Relaxed point defects in ErY2CuO6 (C2/m)

Each is one defect in a periodic cell, named by the atoms that it adds and removes. Nearby atoms may have rearranged, and its site needn't be the most stable one. Unless it was free, the lattice is the bulk crystal's, which may come from another functional.

One O vacancy (Cu9Er9O53Y18), relaxed in r2SCAN:
89
Lattice="-6.9174 -5.3744 6.1332 13.8349 0 -12.2665 11.293 0 6.3334" pbc="T T T"
Er 13.832 0 -12.22
O 11.572 -1.829 -9.677
O 17.653 0 -9.354
Y 10.38 -1.769 -7.615
Y 16.171 0 -7.592
O 12.816 -1.741 -7.443
O 10.921 -3.586 -6.372
O 17.012 -1.676 -6.424
O 10.845 0 -6.361
O 23.023 0 -6.243
Er 12.904 0 -5.976
O 9.021 -1.805 -5.781
O 15.008 0 -5.728
O 7.084 0 -4.752
O 7.064 -3.567 -4.75
O 13.143 -1.826 -4.669
O 19.227 0 -4.749
Y 9.547 -3.566 -4.579
Y 9.488 0 -4.573
Y 15.575 -1.753 -4.499
Y 21.626 0 -4.462
O 4.655 -3.546 -3.544
O 10.741 -1.785 -3.452
O 4.667 0 -3.53
O 16.815 -3.565 -3.392
O 16.668 0 -3.432
Cu 6.47 -3.565 -3.039
Cu 6.507 0 -3.038
Cu 12.572 -1.826 -2.948
Cu 18.633 0 -2.928
O 8.29 -3.528 -2.541
O 14.396 -1.811 -2.461
O 8.339 0 -2.514
O 20.599 0 -2.416
Y 3.462 -3.606 -1.481
Y 9.57 -1.813 -1.413
Y 3.477 0 -1.444
O 5.898 -3.634 -1.31
Y 15.587 -3.595 -1.333
O 5.918 0 -1.332
Y 15.654 0 -1.347
O 18.053 -3.604 -1.155
O 12.003 -1.835 -1.216
O 18.037 0 -1.148
O 10.095 -3.699 -0.29
O 4.004 -1.789 -0.239
O 10.075 0 -0.212
O 16.115 -1.807 -0.13
Er 6.118 -1.799 0.012
Er 12.19 0 0.069
Er 18.219 -1.776 0.176
O 2.104 -3.569 0.353
Er 12.095 -3.44 0.366
O 8.228 -1.83 0.391
O 2.117 0 0.392
O 14.198 -3.559 0.461
O 14.269 0 0.47
O 6.325 0 1.327
O 0.147 -1.807 1.383
O 6.226 -3.548 1.464
Y 8.658 -3.621 1.634
Y 2.63 -1.808 1.554
O 12.305 -1.697 1.563
Y 8.695 0 1.591
Y 14.795 -1.774 1.69
O 3.823 -3.589 2.681
O 9.898 -1.81 2.741
Cu -0.448 -1.809 3.094
Cu 5.692 0 3.07
Cu 5.654 -3.548 3.185
Cu 11.721 -1.759 3.278
O 1.372 -1.846 3.593
O 7.478 -3.563 3.673
O 7.474 0 3.715
O 13.557 -1.779 3.767
Y 2.653 -3.562 4.72
Y 8.67 -1.78 4.8
O 5.086 -3.54 4.917
O 11.136 -1.77 4.978
O 9.197 -3.567 6.003
Er -0.799 -3.575 6.145
Er 11.301 -3.599 6.309
O 1.311 -3.544 6.525
Er 5.177 -1.935 6.499
O 7.281 -1.815 6.594
O 5.388 -3.677 7.697
Y 7.877 -3.601 7.823
Cu 4.803 -3.616 9.411
O 6.64 -3.596 9.9
